Relaxed structures from a DFT study of an O vacancy holding one H in amorphous InGaZnO4 of low density (4.75 g/cm³)

They can include metastable forms and reference structures, such as a clean host or a free molecule. Learned potentials proposed many of the starting structures, and made any amorphous part.

A periodic cell (Ga24HIn24O95Zn24, charge +1), relaxed in r2SCAN:
168
Lattice="13.7055 0 0 0 13.7055 0 0 0 13.7055" pbc="T T T"
O 2.192 12.709 0.019
In 6.92 1.453 0.089
Zn 12.095 11.389 0.07
O 7.529 8.244 0.17
Zn 1.092 10.895 0.238
Ga 7.623 6.411 0.345
O 13.071 1.017 0.418
Ga 3.134 8.321 0.369
O 4.878 7.985 0.666
In 3.974 11.489 0.798
O 10.348 11.561 0.784
O 6.274 5.272 0.922
Ga 10.338 7.507 0.857
O 8.562 0.515 0.967
Zn 3.745 2.055 1.037
O 11.77 6.314 0.978
O 5.867 10.668 1.025
In 0.053 6.914 1.102
In 10.354 4.444 1.172
O 2.508 9.955 1.165
O 9.147 6.135 1.281
O 2.144 7.075 1.252
In 1.03 0.148 1.404
O 5.578 2.289 1.365
O 13.521 12.014 1.394
Ga 6.409 8.963 1.538
Zn 12.204 1.922 1.806
O 8.737 3.155 1.927
Zn 4.999 6.459 1.901
Zn 6.804 3.773 2.032
O 2.251 1.702 2.118
O 10.605 8.694 2.163
O 13.513 8.671 2.259
O 11.771 3.658 2.388
In 9.756 10.561 2.417
Ga 9.143 1.457 2.517
O 7.832 9.808 2.573
O 3.881 12.334 2.69
O 0.57 5.687 2.805
O 10.842 0.908 2.881
O 3.82 5.339 2.921
Zn 1.61 9.139 2.868
Ga 2.293 6.309 3.009
O 6.046 7.759 2.989
Ga 12.054 8.727 3.365
In 13.301 11.798 3.466
O 1.214 13.341 3.513
O 13.336 1.861 3.62
In 13.37 4.081 3.69
O 11.633 10.563 3.702
O 6.4 4.017 3.876
O 2.546 7.869 3.936
Ga 2.498 12.023 3.866
O 1.288 10.684 3.974
O 8.278 1.1 4.173
In 1.747 1.6 4.154
Zn 5.075 12.748 4.174
Ga 7.549 10.338 4.276
O 9.111 11.47 4.252
Ga 11.901 0.987 4.441
Zn 4.82 4.913 4.481
O 1.473 3.592 4.698
O 5.406 0.883 4.765
Ga 5.895 7.92 4.801
In 6.841 2.416 4.925
O 11.819 7.982 4.95
O 6.547 11.787 4.866
O 12.291 12.963 4.873
Zn 10.851 11.689 5.169
O 12.279 4.835 5.272
In 8.13 13.08 5.332
O 3.386 12.513 5.368
H 8.944 3.67 5.484
O 7.275 9.023 5.479
O 4.641 9.01 5.61
O 5.683 6.309 5.657
In 10.637 3.846 5.904
O 11.332 1.825 5.967
In 12.919 6.708 5.983
In 2.736 8.318 6.019
O 2.78 1.742 6.153
O 3.912 4.408 6.177
O 1.23 6.856 6.208
Ga 4.555 1.163 6.341
Ga 2.282 3.607 6.347
O 9.892 12.665 6.576
Zn 6.001 9.935 6.742
Ga 3.083 11.614 6.948
O 6.016 2.416 6.955
O 2.057 10.031 7.047
Ga 4.636 5.878 7.096
Zn 10.872 0.525 7.348
O 7.322 13.433 7.309
O 4.746 11.157 7.522
O 3.422 7.064 7.733
O 4.53 0.096 7.79
O 1.362 4.129 7.821
O 10.598 4.845 7.775
Zn 8.783 12.001 8.003
O 13.033 6.513 8.071
O 7.237 10.825 8.101
Ga 5.909 12.409 8.132
Zn 7.559 1.419 8.157
In 1.461 6.224 8.218
O 1.956 12.476 8.179
O 9.493 1.642 8.325
Ga 5.408 3.221 8.59
O 5.26 5.045 8.649
In 2.701 0.696 8.709
Zn 9.743 3.504 8.711
O 0.751 1.343 8.935
Zn 0.206 3.13 9.017
Ga 11.809 5.588 9.021
In 1.503 10.521 9.034
O 11.591 13.517 9.079
O 3.891 2.453 9.291
O 6.833 2.524 9.594
Zn 13.589 13.482 9.617
O 12.503 4.081 9.873
Zn 7.798 10.271 9.909
O 13.369 11.464 9.936
O 9.178 11.775 9.859
O 3.311 10.648 10.017
O 5.98 12.663 9.968
Zn 10.236 0.901 10.1
O 2.109 6.085 10.194
O 0.715 8.886 10.159
In 11.193 11.739 10.206
In 4.133 5.75 10.335
O 11.207 6.637 10.431
O 8.653 8.542 10.382
O 9.47 3.602 10.534
O 11.423 9.701 10.726
O 3.198 0.156 10.762
O 5.144 7.449 10.843
Zn 4.201 12.197 10.755
Ga 10.328 8.224 10.947
Ga 8.014 2.689 11.058
Ga 13.239 9.889 11.092
O 8.548 0.84 11.16
In 4.269 9.33 11.227
Ga 7.046 13.437 11.195
In 4.309 2.082 11.346
Zn 11.28 3.418 11.302
O 6.419 9.824 11.289
Zn 1.367 7.43 11.396
O 11.441 1.549 11.47
O 0.41 0.086 11.609
O 4.667 4.153 11.586
In 7.088 7.856 11.612
O 5.825 0.809 12.138
Ga 2.119 0.217 12.266
O 7.489 5.963 12.259
O 2.717 8.488 12.326
O 11.355 12.682 12.273
Ga 12.544 0.515 12.426
In 11.871 6.135 12.411
O 4.442 11.28 12.479
O 7.658 12.324 12.534
O 7.43 3.128 12.705
Zn 6.14 4.604 12.678
O 0.05 6.863 12.69
O 10.472 7.768 12.752
O 13.38 10.321 12.847
Zn 6.403 10.913 12.904
O 2.984 1.721 12.961
O 11.155 4.293 12.965
In 9.458 12.94 13.254

A periodic cell (Ga24HIn24O95Zn24, charge +1), relaxed in HSE06:
168
Lattice="13.7055 0 0 0 13.7055 0 0 0 13.7055" pbc="T T T"
O 2.187 12.731 0.022
In 6.921 1.465 0.077
Zn 12.09 11.395 0.079
O 7.517 8.244 0.167
Zn 1.091 10.929 0.229
Ga 7.634 6.42 0.342
O 13.065 1.018 0.433
Ga 3.137 8.325 0.364
O 4.873 8.005 0.691
In 3.978 11.466 0.803
O 10.337 11.531 0.805
O 6.29 5.284 0.923
Ga 10.363 7.507 0.867
O 8.55 0.521 0.96
Zn 3.735 2.076 1.029
O 11.787 6.319 0.978
O 5.872 10.671 1.031
In 0.066 6.899 1.107
O 2.499 9.959 1.141
In 10.363 4.45 1.167
O 5.58 2.295 1.341
O 9.165 6.137 1.26
O 2.146 7.101 1.264
In 1.026 0.154 1.403
O 13.514 12.028 1.399
Ga 6.415 8.967 1.544
Zn 12.204 1.933 1.825
O 8.748 3.153 1.905
Zn 5.017 6.472 1.903
Zn 6.813 3.778 2.029
O 2.244 1.701 2.11
O 10.602 8.671 2.196
O 13.504 8.631 2.283
O 11.783 3.684 2.374
In 9.765 10.535 2.44
Ga 9.129 1.463 2.519
O 7.839 9.816 2.577
O 3.864 12.317 2.679
O 0.6 5.657 2.769
O 10.827 0.937 2.897
O 3.833 5.367 2.93
Zn 1.599 9.14 2.866
Ga 2.3 6.319 3.008
O 6.06 7.769 3.002
Ga 12.056 8.721 3.391
In 13.294 11.812 3.461
O 1.205 13.362 3.505
O 13.321 1.883 3.629
In 13.357 4.11 3.692
O 11.646 10.563 3.698
O 6.408 3.985 3.877
O 1.274 10.705 3.944
Ga 2.48 12.042 3.858
O 2.518 7.87 3.954
In 1.725 1.627 4.13
O 8.25 1.089 4.171
Zn 5.067 12.721 4.161
Ga 7.556 10.333 4.281
O 9.126 11.449 4.267
Ga 11.896 1.002 4.45
Zn 4.843 4.912 4.476
O 5.357 0.864 4.747
O 1.447 3.604 4.691
Ga 5.92 7.901 4.815
O 6.571 11.799 4.828
In 6.782 2.368 4.903
O 12.282 12.972 4.855
O 11.825 8.018 4.994
Zn 10.865 11.679 5.182
O 12.28 4.878 5.266
In 8.143 13.067 5.326
H 8.99 3.732 5.441
O 3.377 12.49 5.36
O 7.281 9.024 5.484
O 4.653 8.957 5.641
O 5.718 6.288 5.668
In 10.657 3.873 5.909
O 11.343 1.847 5.973
In 12.899 6.734 6.026
In 2.733 8.313 6.028
O 2.766 1.752 6.093
O 3.901 4.416 6.155
O 1.201 6.897 6.237
Ga 4.512 1.138 6.324
Ga 2.278 3.609 6.322
O 9.886 12.671 6.574
Zn 5.998 9.895 6.772
O 5.983 2.39 6.932
Ga 3.084 11.608 6.948
Ga 4.642 5.866 7.085
O 2.066 10.024 7.057
O 7.314 13.419 7.297
Zn 10.859 0.54 7.351
O 4.753 11.162 7.498
O 3.42 7.043 7.708
O 4.501 0.085 7.778
O 1.376 4.129 7.806
O 10.608 4.849 7.784
Zn 8.779 11.981 7.997
Zn 7.563 1.409 8.139
O 13.041 6.501 8.095
O 7.23 10.812 8.111
Ga 5.907 12.402 8.131
In 1.47 6.213 8.208
O 1.968 12.456 8.192
O 9.49 1.661 8.313
Ga 5.4 3.201 8.574
O 5.233 5.021 8.639
Zn 9.703 3.531 8.709
In 2.709 0.662 8.75
O 0.777 1.337 8.947
Zn 0.232 3.132 9.016
Ga 11.815 5.579 9.04
In 1.518 10.512 9.039
O 11.579 13.518 9.093
O 3.909 2.418 9.31
O 6.853 2.554 9.55
Zn 13.571 13.498 9.626
O 9.202 11.738 9.841
O 12.515 4.072 9.875
Zn 7.816 10.248 9.908
O 13.363 11.468 9.934
O 3.325 10.625 10.017
O 5.97 12.672 9.964
Zn 10.232 0.923 10.103
O 2.131 6.09 10.174
O 0.725 8.907 10.177
In 11.197 11.742 10.216
In 4.143 5.746 10.33
O 11.221 6.634 10.449
O 8.665 8.519 10.393
O 9.472 3.591 10.536
O 11.427 9.706 10.726
O 3.192 0.138 10.786
O 5.162 7.441 10.81
Zn 4.199 12.18 10.772
Ga 8.005 2.689 11.035
Ga 10.344 8.222 10.957
O 8.516 0.846 11.109
Ga 13.239 9.906 11.09
In 4.285 9.312 11.214
Ga 7.032 13.444 11.194
Zn 11.283 3.422 11.311
O 6.423 9.806 11.295
In 4.302 2.093 11.359
Zn 1.375 7.421 11.393
O 11.431 1.552 11.486
O 0.391 0.103 11.624
O 4.662 4.16 11.587
In 7.091 7.845 11.598
O 5.822 0.822 12.136
Ga 2.102 0.234 12.27
O 7.487 5.972 12.261
O 2.763 8.446 12.314
O 11.324 12.692 12.299
Ga 12.526 0.523 12.445
In 11.886 6.148 12.424
O 4.439 11.259 12.492
O 7.658 12.332 12.525
O 7.415 3.12 12.678
Zn 6.144 4.609 12.681
O 0.068 6.84 12.702
O 10.502 7.785 12.765
O 13.38 10.341 12.841
O 2.97 1.741 12.948
Zn 6.405 10.908 12.904
O 11.158 4.319 12.965
In 9.439 12.9 13.299

A periodic cell (Ga24HIn24O95Zn24, net moment 1 μB), relaxed in r2SCAN:
168
Lattice="13.7055 0 0 0 13.7055 0 0 0 13.7055" pbc="T T T"
In 6.976 1.508 0.032
Zn 12.085 11.376 0.035
O 2.189 12.679 0.019
O 7.533 8.248 0.164
Zn 1.081 10.874 0.242
Ga 7.629 6.415 0.349
O 13.082 1.012 0.377
Ga 3.146 8.317 0.363
O 4.888 7.98 0.67
O 10.323 11.542 0.715
Ga 10.35 7.503 0.842
In 3.977 11.48 0.794
O 8.587 0.502 0.865
O 6.299 5.261 0.93
O 11.779 6.314 0.95
Zn 3.749 2.042 1.041
O 5.872 10.663 1.006
In 10.326 4.421 1.131
In 0.061 6.921 1.082
O 2.155 7.073 1.238
O 2.511 9.946 1.159
O 5.579 2.318 1.268
O 9.158 6.137 1.278
In 1.025 0.144 1.379
O 13.502 12.009 1.364
Ga 6.412 8.96 1.535
Zn 12.203 1.918 1.762
O 8.717 3.119 1.837
Zn 5.02 6.451 1.904
O 2.248 1.692 2.099
Zn 6.777 3.743 2.066
O 10.603 8.704 2.139
O 13.511 8.682 2.237
O 11.787 3.668 2.314
Ga 9.124 1.413 2.446
In 9.744 10.577 2.375
O 7.833 9.799 2.56
O 3.889 12.319 2.691
O 10.842 0.909 2.821
O 0.582 5.701 2.767
O 3.841 5.34 2.918
Zn 1.608 9.131 2.866
Ga 2.31 6.303 2.998
O 6.063 7.751 2.993
Ga 12.049 8.75 3.342
In 13.291 11.81 3.442
O 1.201 13.336 3.479
O 13.316 1.863 3.58
In 13.357 4.102 3.637
O 11.617 10.585 3.661
O 6.379 3.911 3.901
O 2.55 7.867 3.928
Ga 2.491 12.025 3.854
O 8.187 1.005 3.991
O 1.276 10.688 3.95
In 1.711 1.608 4.125
O 9.096 11.478 4.212
Zn 5.074 12.77 4.188
Ga 7.556 10.328 4.266
Ga 11.869 1.003 4.401
Zn 4.847 4.877 4.486
O 1.456 3.617 4.618
O 5.444 0.866 4.807
Ga 5.922 7.901 4.812
O 12.274 12.979 4.841
O 11.828 8.032 4.941
O 6.527 11.75 4.872
In 6.928 2.398 5.064
Zn 10.825 11.717 5.131
O 12.38 4.873 5.27
In 8.09 13.101 5.286
O 3.353 12.543 5.358
O 7.298 9.015 5.477
O 4.665 9.013 5.591
O 5.711 6.295 5.678
In 10.652 3.909 5.806
O 11.309 1.833 5.932
In 12.926 6.751 5.979
In 2.757 8.35 6.014
O 2.698 1.771 6.087
O 3.775 4.555 6.106
O 1.227 6.936 6.226
Ga 4.465 1.191 6.307
Ga 2.221 3.643 6.285
H 8.225 2.49 6.369
O 9.863 12.691 6.533
Zn 6.009 9.982 6.707
O 5.677 2.506 6.941
O 2.067 10.073 7.023
Ga 3.077 11.68 6.964
Ga 4.61 5.894 7.096
Zn 10.893 0.518 7.319
O 7.296 13.485 7.277
O 4.743 11.186 7.503
O 4.434 0.08 7.747
O 10.608 4.855 7.734
O 3.427 7.114 7.745
O 1.329 4.152 7.785
Zn 7.647 1.594 7.885
Zn 8.755 12.074 7.985
O 13.031 6.539 8.07
O 7.234 10.863 8.078
Ga 5.891 12.47 8.097
In 1.466 6.246 8.206
O 1.916 12.485 8.213
O 9.575 1.567 8.389
Ga 5.336 3.193 8.619
Zn 9.831 3.439 8.63
O 5.182 5.027 8.654
In 2.691 0.703 8.762
O 0.744 1.353 8.943
Zn 0.2 3.142 8.991
Ga 11.802 5.592 8.995
In 1.508 10.495 9.014
O 11.639 13.469 9.041
O 3.84 2.45 9.392
O 6.872 2.518 9.465
Zn 13.617 13.443 9.568
O 9.198 11.774 9.823
O 12.492 4.083 9.85
Zn 7.794 10.285 9.874
O 13.388 11.418 9.919
O 5.958 12.679 9.939
O 3.316 10.62 9.995
Zn 10.26 0.841 10.102
O 0.727 8.856 10.145
O 2.099 6.062 10.187
In 11.215 11.703 10.151
O 9.477 3.617 10.449
In 4.12 5.732 10.354
O 11.202 6.632 10.416
O 8.651 8.553 10.366
O 11.434 9.677 10.705
Zn 4.208 12.166 10.736
O 3.204 0.117 10.784
Ga 8.025 2.681 10.942
O 5.146 7.426 10.858
Ga 10.323 8.214 10.93
Ga 13.25 9.858 11.081
O 8.551 0.829 11.167
In 4.269 9.308 11.211
Ga 7.033 13.447 11.159
Zn 11.248 3.408 11.263
O 6.411 9.817 11.257
In 4.291 2.079 11.41
Zn 1.373 7.411 11.387
O 11.438 1.539 11.461
O 0.413 0.041 11.581
O 4.653 4.155 11.629
In 7.095 7.86 11.604
O 5.827 0.805 12.135
O 11.369 12.658 12.221
Ga 2.11 0.177 12.263
O 7.502 5.975 12.261
O 2.721 8.47 12.32
Ga 12.552 0.495 12.39
In 11.869 6.127 12.392
O 7.658 12.279 12.448
O 4.431 11.255 12.469
O 7.442 3.143 12.589
Zn 6.16 4.608 12.674
O 0.05 6.855 12.672
O 10.465 7.762 12.735
O 13.38 10.291 12.836
O 11.135 4.29 12.929
Zn 6.395 10.905 12.879
O 2.942 1.691 12.979
In 9.453 12.924 13.156

A periodic cell (Ga24HIn24O95Zn24, net moment 1 μB), relaxed in HSE06:
168
Lattice="13.7055 0 0 0 13.7055 0 0 0 13.7055" pbc="T T T"
In 6.973 1.511 0.015
Zn 12.082 11.382 0.045
O 2.184 12.705 0.021
O 7.52 8.244 0.163
Zn 1.083 10.91 0.231
Ga 7.636 6.421 0.348
O 13.08 1.014 0.387
Ga 3.149 8.324 0.359
O 4.883 7.994 0.693
O 10.312 11.508 0.734
O 8.579 0.51 0.849
In 3.982 11.466 0.798
O 6.312 5.268 0.934
Ga 10.37 7.501 0.856
Zn 3.739 2.06 1.03
O 11.794 6.319 0.953
O 5.873 10.664 1.009
In 10.33 4.423 1.127
In 0.072 6.904 1.09
O 2.507 9.955 1.135
O 5.581 2.314 1.244
O 9.172 6.134 1.258
O 2.153 7.109 1.258
In 1.021 0.152 1.378
O 13.497 12.024 1.367
Ga 6.416 8.963 1.541
Zn 12.205 1.931 1.775
O 8.728 3.115 1.824
Zn 5.036 6.46 1.909
O 2.241 1.694 2.091
Zn 6.783 3.738 2.062
O 10.594 8.677 2.178
O 11.792 3.69 2.303
O 13.5 8.639 2.263
Ga 9.115 1.412 2.442
In 9.75 10.549 2.397
O 7.835 9.807 2.563
O 0.615 5.661 2.729
O 3.877 12.32 2.676
O 10.833 0.93 2.825
O 3.85 5.362 2.927
Zn 1.599 9.128 2.86
Ga 2.316 6.311 3
O 6.073 7.761 3.006
Ga 12.049 8.746 3.369
In 13.289 11.821 3.435
O 1.194 13.357 3.471
O 13.301 1.882 3.582
In 13.336 4.13 3.64
O 11.631 10.586 3.65
Ga 2.48 12.046 3.839
O 6.383 3.881 3.899
O 2.52 7.865 3.949
O 1.27 10.709 3.914
O 8.178 0.986 3.981
In 1.689 1.636 4.102
O 9.11 11.452 4.226
Zn 5.071 12.763 4.176
Ga 7.558 10.322 4.27
Ga 11.866 1.01 4.4
Zn 4.864 4.869 4.484
O 1.413 3.624 4.627
O 5.428 0.86 4.8
Ga 5.94 7.883 4.826
O 6.547 11.763 4.833
O 12.268 12.983 4.821
O 11.841 8.082 4.993
In 6.91 2.369 5.058
Zn 10.838 11.703 5.141
O 12.348 4.931 5.244
O 3.349 12.52 5.345
In 8.101 13.088 5.274
O 7.3 9.015 5.48
O 4.672 8.959 5.625
O 5.738 6.274 5.687
In 10.669 3.922 5.828
O 11.325 1.843 5.932
O 2.697 1.783 6.027
In 12.905 6.779 6.021
In 2.75 8.341 6.024
O 3.762 4.565 6.085
Ga 4.446 1.188 6.293
H 8.219 2.464 6.335
Ga 2.219 3.643 6.267
O 1.198 6.967 6.253
O 9.858 12.691 6.529
Zn 6.002 9.94 6.739
O 5.65 2.502 6.926
O 2.074 10.065 7.031
Ga 3.078 11.671 6.956
Ga 4.612 5.882 7.086
Zn 10.879 0.526 7.318
O 7.294 13.467 7.265
O 4.749 11.194 7.48
O 4.417 0.078 7.732
O 10.609 4.872 7.744
O 3.421 7.092 7.724
O 1.34 4.149 7.775
Zn 7.655 1.573 7.878
Zn 8.75 12.045 7.974
O 13.038 6.527 8.092
O 7.225 10.845 8.088
Ga 5.888 12.465 8.092
In 1.473 6.232 8.198
O 1.933 12.468 8.218
O 9.582 1.595 8.379
Ga 5.335 3.182 8.606
Zn 9.795 3.476 8.642
O 5.156 5.011 8.648
In 2.705 0.672 8.791
O 0.773 1.346 8.948
Zn 0.221 3.139 8.992
Ga 11.807 5.588 9.015
In 1.522 10.492 9.018
O 11.627 13.469 9.056
O 3.865 2.417 9.405
O 6.893 2.55 9.428
Zn 13.601 13.459 9.576
O 12.497 4.072 9.847
O 9.22 11.737 9.803
Zn 7.811 10.259 9.872
O 13.383 11.424 9.914
O 5.949 12.689 9.931
O 3.328 10.602 9.997
Zn 10.256 0.863 10.1
O 2.118 6.07 10.171
O 0.738 8.88 10.162
In 11.218 11.705 10.158
In 4.127 5.734 10.35
O 11.218 6.633 10.438
O 8.663 8.53 10.382
O 9.476 3.618 10.464
O 11.439 9.682 10.706
O 3.195 0.102 10.801
O 5.161 7.423 10.827
Zn 4.207 12.154 10.75
Ga 8.016 2.683 10.925
Ga 10.338 8.214 10.944
O 8.523 0.838 11.12
Ga 13.251 9.877 11.078
In 4.283 9.295 11.2
Ga 7.023 13.454 11.153
Zn 11.252 3.415 11.277
O 6.414 9.8 11.265
In 4.287 2.092 11.418
Zn 1.379 7.407 11.387
O 11.431 1.544 11.472
O 0.396 0.059 11.593
O 4.646 4.165 11.629
In 7.096 7.85 11.597
O 5.822 0.815 12.127
O 11.341 12.669 12.245
Ga 2.095 0.195 12.263
O 7.495 5.983 12.265
O 2.765 8.434 12.31
Ga 12.536 0.503 12.405
In 11.883 6.141 12.411
O 7.657 12.29 12.44
O 4.429 11.242 12.481
O 7.422 3.133 12.568
Zn 6.16 4.612 12.679
O 0.068 6.831 12.687
O 10.496 7.78 12.752
O 13.382 10.312 12.829
O 11.142 4.313 12.934
Zn 6.396 10.904 12.879
O 2.932 1.712 12.962
In 9.437 12.882 13.197

A periodic cell (Ga24HIn24O95Zn24, charge -1), relaxed in r2SCAN:
168
Lattice="13.7055 0 0 0 13.7055 0 0 0 13.7055" pbc="T T T"
In 6.907 1.466 0.132
O 7.537 8.167 0.2
Zn 1.03 10.784 0.243
O 13.127 0.942 0.311
Ga 7.631 6.324 0.394
Ga 3.122 8.251 0.385
O 10.288 11.665 0.647
O 4.873 8.024 0.745
Ga 10.319 7.504 0.802
In 3.955 11.392 0.793
O 8.628 0.584 0.866
Zn 3.576 1.97 0.872
O 6.196 5.26 0.91
O 11.78 6.334 0.965
O 5.889 10.653 1.018
In 10.515 4.451 1.164
In 0.094 6.818 1.155
O 2.458 9.879 1.161
O 5.386 2.238 1.254
O 9.19 6.092 1.283
O 2.214 6.939 1.263
In 1.013 0.03 1.361
O 13.478 11.935 1.375
Ga 6.454 8.958 1.566
Zn 12.374 1.892 1.757
Zn 5.021 6.523 1.975
O 10.594 8.775 2.024
O 2.193 1.621 2.065
O 12.142 3.703 2.137
Zn 6.038 3.78 2.128
O 9.115 3.168 2.2
O 13.499 8.623 2.229
In 9.717 10.662 2.292
Ga 9.329 1.318 2.436
O 7.862 9.788 2.574
O 3.833 12.195 2.701
O 11.051 0.812 2.773
O 0.654 5.697 2.899
Zn 1.569 9.049 2.904
O 3.988 5.286 3.036
O 6.145 7.73 3.031
Ga 2.409 6.232 3.058
Ga 11.989 8.755 3.287
In 13.218 11.768 3.459
O 1.178 13.277 3.475
O 11.517 10.58 3.65
O 13.402 1.842 3.664
In 13.448 4.047 3.731
Ga 2.414 11.919 3.842
O 6.552 3.91 3.894
O 2.652 7.848 3.905
O 1.179 10.606 3.961
O 8.992 11.716 4.021
O 8.475 1.237 4.073
In 1.81 1.54 4.126
In 8.468 3.424 4.324
Ga 7.635 10.401 4.275
Zn 4.984 12.597 4.262
Ga 11.95 0.974 4.439
O 1.584 3.568 4.634
Zn 5.077 4.844 4.644
O 11.816 7.925 4.841
O 5.722 0.565 4.869
Ga 6.037 7.924 4.854
O 12.265 12.935 4.889
O 6.494 11.65 4.994
Zn 10.637 11.895 5.035
O 12.354 4.819 5.288
O 3.278 12.415 5.342
In 7.729 13.402 5.265
O 7.409 9.045 5.466
O 4.732 9.009 5.592
O 5.841 6.328 5.77
O 11.381 1.828 5.943
In 12.962 6.717 5.921
O 2.993 1.767 5.969
In 10.664 3.853 5.964
In 2.824 8.326 6.008
O 3.944 4.522 6.191
O 1.27 6.911 6.168
Ga 4.812 1.237 6.285
Ga 2.397 3.58 6.281
O 9.677 12.804 6.442
Zn 6.049 10.07 6.653
O 2.064 10.011 7.037
Ga 3.06 11.628 6.977
O 5.939 2.471 7.115
Ga 4.72 5.908 7.178
Zn 10.716 0.569 7.281
O 7.24 13.509 7.392
O 4.71 11.161 7.559
O 4.464 0.089 7.699
O 1.434 4.107 7.742
O 3.461 7.099 7.725
H 7.793 4.057 7.793
O 10.674 4.739 7.844
Zn 8.686 12.12 7.935
Zn 7.526 1.637 8.043
O 13.08 6.485 8.017
O 7.203 10.854 8.093
Ga 5.85 12.464 8.146
In 1.51 6.201 8.152
O 1.912 12.454 8.215
O 9.439 1.683 8.296
Zn 9.111 3.85 8.575
In 2.734 0.695 8.685
Ga 5.376 3.204 8.698
O 0.778 1.343 8.817
O 5.206 5.039 8.758
Zn 0.279 3.14 8.982
Ga 11.877 5.535 8.992
In 1.49 10.467 9.018
O 11.59 13.556 8.997
O 3.799 2.48 9.359
Zn 13.595 13.457 9.439
O 13.336 11.429 9.837
O 9.155 11.752 9.774
O 6.643 2.359 9.854
O 12.666 4.132 9.935
Zn 7.799 10.243 9.852
Zn 10.25 1.117 9.979
O 3.281 10.552 10.034
O 5.925 12.661 9.995
In 11.164 11.783 10.087
O 2.091 6.086 10.163
O 0.674 8.864 10.171
O 9.473 3.48 10.417
In 4.087 5.697 10.432
O 11.26 6.638 10.383
O 8.641 8.493 10.352
O 3.219 0.078 10.727
O 11.371 9.719 10.66
Zn 4.176 12.105 10.745
O 5.154 7.372 10.936
Ga 10.335 8.204 10.886
Ga 13.177 9.909 11.034
Ga 8.03 2.641 11.094
Zn 11.282 3.462 11.195
In 4.282 9.26 11.24
Ga 7.002 13.445 11.202
O 8.581 0.777 11.275
In 4.353 2.018 11.33
O 6.431 9.771 11.278
Zn 1.34 7.417 11.381
O 0.4 0.052 11.459
O 11.411 1.584 11.458
In 7.12 7.818 11.643
O 4.619 4.109 11.687
O 11.38 12.683 12.148
Ga 2.079 0.141 12.179
O 5.788 0.743 12.247
Ga 12.561 0.509 12.306
O 7.522 5.919 12.291
O 2.729 8.401 12.338
In 11.914 6.147 12.37
O 4.425 11.184 12.477
O 7.638 12.284 12.495
Zn 6.164 4.569 12.652
O 0.1 6.809 12.734
O 10.48 7.749 12.697
O 2.871 1.695 12.833
O 7.484 3.118 12.763
O 13.329 10.326 12.793
O 11.119 4.333 12.88
Zn 6.404 10.886 12.884
In 9.456 13.051 13.027
Zn 12.045 11.428 13.695
O 2.172 12.64 13.659
